Relaxed surfaces of ScBeB (P63/mmc)

Miller indices refer to the conventional cell with roughly a = 3.4 Å, c = 6.9 Å. A slab's termination, or an adsorbate's site, needn't be the most stable one. Unless it was free, the lattice is the bulk crystal's, which may come from another functional.

A (0001) slab (4 B, 4 Be and 4 Sc atoms, net moment 1.1 μB), relaxed in r2SCAN with the first 6 atoms held:
12
Lattice="3.4996 0 0 -1.7498 3.0308 0 0 0 26.4042" pbc="T T F"
B 1.75 1.01 10.737
Be 0 2.021 10.737
Sc 0 0 12.38
Be 1.75 1.01 14.024
B 0 2.021 14.024
Sc 0 0 15.667
Be 1.75 1.01 7.464
B 0 2.021 7.814
Sc 0 0 9.071
Be 0 2.021 17.39
B 1.75 1.01 17.493
Sc 0 0 18.93

A (10-13) slab (24 B, 24 Be and 24 Sc atoms, net moment 2.1 μB), relaxed in r2SCAN:
72
Lattice="3.4996 0 0 0 22.4397 0 0 0 25.5545" pbc="T T F"
Be 1.75 13.117 7.642
Sc 0 0.714 7.654
B 0 13.175 8.321
Sc 0 15.549 8.293
Sc 1.75 4.929 8.372
B 1.75 2.118 8.614
Be 0 3.104 8.589
B 0 18.167 8.649
Be 1.75 17.363 8.843
Sc 0 8.802 9.048
Sc 1.75 19.913 8.985
B 1.75 7.203 9.13
Be 0 11.392 9.144
Be 1.75 0.082 9.33
Be 0 6.389 9.475
B 0 21.742 9.743
B 1.75 10.53 9.946
B 0 4.478 10.099
Sc 1.75 13.095 10.069
B 1.75 15.731 10.141
Sc 0 1.68 10.494
Be 1.75 3.511 10.523
Be 0 14.85 10.691
Be 1.75 8.668 10.869
Sc 0 17.507 10.851
Be 0 20.103 10.914
Sc 1.75 6.137 11.255
B 0 7.976 11.71
B 1.75 19.347 11.653
Sc 0 10.564 11.784
B 0 13.346 11.981
Sc 1.75 21.816 11.988
B 1.75 1.994 12.146
Be 1.75 12.421 12.516
Sc 1.75 15.084 12.697
Be 1.75 17.685 12.662
Be 0 1.238 12.893
Sc 0 3.839 12.858
Be 0 6.502 13.038
B 0 16.929 13.408
B 1.75 5.578 13.573
Sc 0 19.547 13.566
Sc 1.75 8.359 13.771
B 1.75 10.947 13.844
B 0 22.016 13.902
Sc 0 12.786 14.3
Be 1.75 21.26 14.64
Sc 1.75 1.416 14.704
Be 0 10.255 14.686
Be 1.75 4.073 14.864
Be 0 15.413 15.032
Sc 1.75 17.243 15.06
B 0 3.193 15.413
Sc 0 5.828 15.485
B 1.75 14.445 15.455
B 0 8.393 15.609
B 1.75 19.621 15.811
Be 1.75 12.534 16.079
Be 0 18.841 16.224
Be 1.75 7.531 16.41
B 0 11.721 16.424
Sc 1.75 10.122 16.506
Sc 0 21.45 16.57
Be 0 1.56 16.711
B 1.75 0.757 16.906
B 0 16.805 16.941
Be 1.75 15.82 16.965
B 1.75 5.748 17.233
Sc 0 13.995 17.182
Sc 1.75 3.374 17.261
Be 0 5.806 17.912
Sc 1.75 18.21 17.901

A (0001) slab (16 B, 16 Be and 16 Sc atoms, net moment 2.6 μB), relaxed in r2SCAN:
48
Lattice="3.4996 0 0 0 12.1231 0 0 0 28.0477" pbc="T T F"
Sc 0 12.088 7.535
Sc 1.75 8.98 7.605
B 1.75 0.949 8.925
B 0 10.067 8.896
Be 0 2.112 8.95
Be 1.75 11.066 9.012
Be 1.75 5.031 9.125
Be 0 7.995 9.087
B 1.75 7.138 9.33
B 0 4.036 9.554
Sc 0 0.024 10.733
Sc 1.75 2.944 10.665
Sc 0 6.085 10.693
Sc 1.75 9.1 10.786
Be 0 4.034 12.18
Be 1.75 7.08 12.348
B 1.75 11.119 12.305
Be 1.75 0.989 12.431
B 0 1.998 12.422
B 0 8.107 12.404
Be 0 10.109 12.429
B 1.75 5.053 12.471
Sc 1.75 3.065 13.962
Sc 0 6.053 13.97
Sc 1.75 9.101 14.078
Sc 0 12.089 14.085
B 1.75 1.032 15.626
Be 0 2.042 15.616
Be 1.75 5.045 15.618
B 1.75 7.047 15.644
B 0 10.101 15.577
B 0 4.035 15.742
Be 0 8.074 15.699
Be 1.75 11.12 15.868
Sc 1.75 3.007 17.314
Sc 0 6.054 17.262
Sc 0 0.086 17.382
Sc 1.75 9.069 17.355
B 1.75 11.118 18.493
B 0 8.016 18.717
Be 0 10.123 18.922
Be 0 4.088 19.036
Be 1.75 7.159 18.961
Be 1.75 0.919 19.097
B 0 2.082 19.122
B 1.75 5.086 19.151
Sc 0 6.174 20.443
Sc 1.75 3.066 20.513
